Relaxed surfaces of Bi12La2Te5Se2O26 (Fmm2)

Miller indices refer to the conventional cell with roughly a = 35.2 Å, b = 16.6 Å, c = 5.6 Å. A slab's termination, or an adsorbate's site, needn't be the most stable one. Unless it was free, the lattice is the bulk crystal's, which may come from another functional.

A (100) slab (12 Bi, 2 La, 26 O, 2 Se and 5 Te atoms), relaxed in r2SCAN+rVV10:
47
Lattice="5.5311 0 0 -2.7655 8.3239 0 0 0 31.6913" pbc="T T F"
O 4.172 1.665 7.901
O 1.406 6.659 7.901
Bi 0.018 0 8.485
Te 2.79 2.758 8.538
Te 0.025 5.566 8.538
O 1.8 1.506 9.529
O -0.966 6.818 9.529
O 3.678 3.579 9.933
O 0.913 4.745 9.933
O 4.947 0 10.401
La 2.741 0 11.374
Bi -0.013 2.761 11.544
Bi 2.753 5.563 11.544
O 1.448 4.14 12.707
O -1.317 4.184 12.707
O 1.355 1.422 12.782
O 4.131 1.472 12.75
O -1.41 6.902 12.782
O 1.366 6.852 12.75
Bi 0.005 0 13.954
Bi 2.772 2.791 14.018
Bi 0.007 5.533 14.018
Te 2.725 0 15.846
Se 0.015 2.805 15.846
Se 2.78 5.519 15.846
Bi 0.005 0 17.737
Bi 2.772 2.791 17.674
Bi 0.007 5.533 17.674
O 1.355 1.422 18.91
O 4.131 1.472 18.941
O -1.41 6.902 18.91
O 1.366 6.852 18.941
O 1.448 4.14 18.985
O -1.317 4.184 18.985
Bi -0.013 2.761 20.147
Bi 2.753 5.563 20.147
La 2.741 0 20.318
O 4.947 0 21.29
O 3.678 3.579 21.758
O 0.913 4.745 21.758
O 1.8 1.506 22.162
O -0.966 6.818 22.162
Bi 0.018 0 23.206
Te 2.79 2.758 23.154
Te 0.025 5.566 23.154
O 4.172 1.665 23.79
O 1.406 6.659 23.79
